Relaxed crystal structures

PdNb2Se6 (C2/m), relaxed in r2SCAN+rVV10:
{"group": "C2/m", "cell": {"a": 13.196, "b": 3.385, "c": 10.043, "beta": 114.06}, "sites": [["Pd", "2a", 0, 0, 0], ["Nb", "4i", 0.6202, 0, 0.3076], ["Se", "4i", 0.9559, 0, 0.2145], ["Se", "4i", 0.1961, 0, 0.1707], ["Se", "4i", 0.1556, 0, 0.5229]]}

PbNbSe2 (P-6m2), relaxed in r2SCAN+rVV10:
{"group": "P-6m2", "cell": {"a": 3.462, "c": 9.331}, "sites": [["Pb", "1a", 0, 0, 0], ["Nb", "1d", "1/3", "2/3", 0.5], ["Se", "2g", 0, 0, 0.323]]}

NiNb2Se6 (P-3m1), relaxed in r2SCAN+rVV10:
{"group": "P-3m1", "cell": {"a": 3.489, "c": 17.903}, "sites": [["Ni", "1a", 0, 0, 0], ["Nb", "2c", 0, 0, 0.3234], ["Se", "2d", "1/3", "2/3", 0.069], ["Se", "2d", "2/3", "1/3", 0.2307], ["Se", "2d", "2/3", "1/3", 0.4158]]}

AgNiNb2Se6 (R3m), relaxed in r2SCAN+rVV10:
{"group": "R3m", "cell": {"a": 3.5, "c": 57.435}, "sites": [["Ni", "3a", 0, 0, 0], ["Ag", "3a", 0, 0, 0.1617], ["Nb", "3a", 0, 0, 0.0996], ["Nb", "3a", 0, 0, 0.9008], ["Se", "3a", 0, 0, 0.3548], ["Se", "3a", 0, 0, 0.6452], ["Se", "3a", 0, 0, 0.7381], ["Se", "3a", 0, 0, 0.7954], ["Se", "3a", 0, 0, 0.2055], ["Se", "3a", 0, 0, 0.2624]]}

Ni2NbSe6 (P-3m1), relaxed in r2SCAN+rVV10:
{"group": "P-3m1", "cell": {"a": 3.515, "c": 16.581}, "sites": [["Nb", "1a", 0, 0, 0], ["Ni", "2c", 0, 0, 0.3491], ["Se", "2d", "1/3", "2/3", 0.0988], ["Se", "2d", "2/3", "1/3", 0.2742], ["Se", "2d", "1/3", "2/3", 0.4231]]}

NiTiNbSe6 (P3m1), relaxed in r2SCAN+rVV10:
{"group": "P3m1", "cell": {"a": 3.513, "c": 17.647}, "sites": [["Nb", "1a", 0, 0, 0], ["Ni", "1a", 0, 0, 0.3276], ["Ti", "1a", 0, 0, 0.6509], ["Se", "1b", "1/3", "2/3", 0.0927], ["Se", "1c", "2/3", "1/3", 0.2579], ["Se", "1b", "1/3", "2/3", 0.3975], ["Se", "1c", "2/3", "1/3", 0.5639], ["Se", "1b", "1/3", "2/3", 0.7378], ["Se", "1c", "2/3", "1/3", 0.907]]}

CuNiNb2Se6 (R3m), relaxed in r2SCAN+rVV10:
{"group": "R3m", "cell": {"a": 3.512, "c": 55.017}, "sites": [["Ni", "3a", 0, 0, 0], ["Cu", "3a", 0, 0, 0.1584], ["Nb", "3a", 0, 0, 0.1043], ["Nb", "3a", 0, 0, 0.8968], ["Se", "3a", 0, 0, 0.3556], ["Se", "3a", 0, 0, 0.6444], ["Se", "3a", 0, 0, 0.7415], ["Se", "3a", 0, 0, 0.8016], ["Se", "3a", 0, 0, 0.2002], ["Se", "3a", 0, 0, 0.2595]]}

NiTaNbSe6 (R3m), relaxed in r2SCAN+rVV10:
{"group": "R3m", "cell": {"a": 3.48, "c": 54.542}, "sites": [["Nb", "3a", 0, 0, 0], ["Ni", "3a", 0, 0, 0.1071], ["Ta", "3a", 0, 0, 0.2151], ["Se", "3a", 0, 0, 0.3635], ["Se", "3a", 0, 0, 0.751], ["Se", "3a", 0, 0, 0.4634], ["Se", "3a", 0, 0, 0.8515], ["Se", "3a", 0, 0, 0.9121], ["Se", "3a", 0, 0, 0.6363]]}

NiTiNbSe6 (R3m), relaxed in r2SCAN+rVV10:
{"group": "R3m", "cell": {"a": 3.511, "c": 53.625}, "sites": [["Nb", "3a", 0, 0, 0], ["Ni", "3a", 0, 0, 0.1081], ["Ti", "3a", 0, 0, 0.2148], ["Se", "3a", 0, 0, 0.6971], ["Se", "3a", 0, 0, 0.4184], ["Se", "3a", 0, 0, 0.7978], ["Se", "3a", 0, 0, 0.5195], ["Se", "3a", 0, 0, 0.9101], ["Se", "3a", 0, 0, 0.3027]]}

AgNbSe3 (Cmcm), relaxed in r2SCAN+rVV10:
{"group": "Cmcm", "cell": {"a": 3.524, "b": 14.542, "c": 8.216}, "sites": [["Ag", "4a", 0, 0, 0], ["Nb", "4c", 0, 0.2622, 0.25], ["Se", "4c", 0, 0.8997, 0.25], ["Se", "8f", 0, 0.6695, 0.0685]]}

AgNbSe3 (Cmcm), relaxed in r2SCAN:
{"group": "Cmcm", "cell": {"a": 3.547, "b": 14.7, "c": 8.225}, "sites": [["Ag", "4a", 0, 0, 0], ["Nb", "4c", 0, 0.2627, 0.25], ["Se", "4c", 0, 0.8992, 0.25], ["Se", "8f", 0, 0.671, 0.0691]]}

PbNbSe2 (P-6m2), relaxed in r2SCANh:
{"group": "P-6m2", "cell": {"a": 3.474, "c": 9.369}, "sites": [["Pb", "1a", 0, 0, 0], ["Nb", "1d", "1/3", "2/3", 0.5], ["Se", "2g", 0, 0, 0.3246]]}
